Relaxed structures from a DFT study of these cases:
- the sublimation Ga2(C2H7N2)2H4(s) → Ga2(C2H7N2)2H4(g) (C2H7N2 has SMILES CN(C)[NH-]); molecular crystal, 2 formula units per primitive cell
- the sublimation 1/2 Ga2(C2H7N2)2H4(s) → GaC2H9N2(g) (C2H7N2 has SMILES CN(C)[NH-]); molecular crystal, 2 formula units per primitive cell
- gaseous Ga2(C2H7N2)2H4 in the saturated vapor over solid Ga2(C2H7N2)2H4 (C2H7N2 has SMILES CN(C)[NH-]); molecular crystal, 2 formula units per primitive cell
- gaseous GaC2H9N2 in the saturated vapor over solid Ga2(C2H7N2)2H4 (C2H7N2 has SMILES CN(C)[NH-]); molecular crystal, 2 formula units per primitive cell
- gaseous Ga2(C2H7N2)2H4 (C2H7N2 has SMILES CN(C)[NH-]); 2 formula units per primitive cell
- gaseous GaC2H9N2, the monomer of Ga2(C2H7N2)2H4 (C2H7N2 has SMILES CN(C)[NH-]); 2 formula units per primitive cell

They can include metastable forms, forms that only their symmetry keeps from distorting, and reference structures, such as a clean host or a free molecule. Many lattices were held, and may come from another functional.

The crystal (Ga2(C2H7N2)2H4), relaxed in rev-vdW-DF2 with the lattice free:
{"group": "Cc", "cell": {"a": 6.786, "b": 19.496, "c": 7.95, "beta": 95.0}, "sites": [["C", "4a", 0.1407, 0.4228, 0.5524], ["C", "4a", 0.2123, 0.2162, 0.135], ["C", "4a", 0.3717, 0.2501, 0.6378], ["C", "4a", 0.4794, 0.4611, 0.5606], ["Ga", "4a", 0.3745, 0.3745, 0.0923], ["Ga", "4a", 0.4588, 0.0829, 0.5657], ["H", "4a", 0.0122, 0.0522, 0.1959], ["H", "4a", 0.0126, 0.0834, 0.9827], ["H", "4a", 0.0754, 0.0038, 0.5287], ["H", "4a", 0.0859, 0.3079, 0.9211], ["H", "4a", 0.1596, 0.4059, 0.6863], ["H", "4a", 0.1735, 0.3795, 0.4703], ["H", "4a", 0.1879, 0.1749, 0.2252], ["H", "4a", 0.1891, 0.1952, 0.0044], ["H", "4a", 0.2402, 0.4776, 0.2533], ["H", "4a", 0.2727, 0.2078, 0.6662], ["H", "4a", 0.331, 0.2685, 0.5067], ["H", "4a", 0.3349, 0.0855, 0.7218], ["H", "4a", 0.3523, 0.2927, 0.7259], ["H", "4a", 0.3665, 0.234, 0.1569], ["H", "4a", 0.3811, 0.0594, 0.3838], ["H", "4a", 0.4669, 0.3461, 0.2651], ["H", "4a", 0.4843, 0.3777, 0.9278], ["H", "4a", 0.4856, 0.0619, 0.0215], ["N", "4a", 0.0774, 0.273, 0.1617], ["N", "4a", 0.1091, 0.3274, 0.0429], ["N", "4a", 0.2247, 0.4619, 0.1269], ["N", "4a", 0.2715, 0.4804, 0.521]]}

A free molecule (4 C, 2 Ga, 18 H and 4 N atoms), relaxed in rev-vdW-DF2:
28
pbc="F F F"
H -1.096 -2.848 1.636
H -0.862 -2.081 3.249
H -2.507 -2.526 2.677
H -1.713 0.276 3.552
H -3.311 -0.3 2.963
H -2.507 1.061 2.139
H 1.096 2.848 -1.636
H 0.862 2.081 -3.249
H 2.507 2.526 -2.677
H 2.507 -1.061 -2.139
H 3.311 0.3 -2.963
H 1.713 -0.276 -3.552
H 0.181 -0.208 2.121
H -0.181 0.208 -2.121
H 0.501 2.404 0.791
H -1.965 1.65 -0.27
H 1.965 -1.65 0.27
H -0.501 -2.404 -0.791
N -1.711 -0.84 1.724
N 1.711 0.84 -1.724
C -1.529 -2.141 2.357
C -2.338 0.101 2.645
C 1.529 2.141 -2.357
C 2.338 -0.101 -2.645
N -0.435 -0.323 1.292
N 0.435 0.323 -1.292
Ga -0.497 1.377 0.177
Ga 0.497 -1.377 -0.177

A free molecule (2 C, 1 Ga, 9 H and 2 N atoms), relaxed in rev-vdW-DF2:
14
pbc="F F F"
H -1.538 -0.167 -0.444
H -2.184 -3.007 0.511
H 0.496 -2.848 1.34
H 1.096 -0.419 -1.825
H 0.111 1.082 -1.857
H 1.792 1.116 -1.223
H -0.644 2.014 0.402
H 1.083 1.993 0.901
H -0.136 1.102 1.864
N -0.736 -0.629 0.013
N 0.42 0.185 0.064
Ga -0.803 -2.32 0.689
C 0.877 0.51 -1.283
C 0.165 1.388 0.848
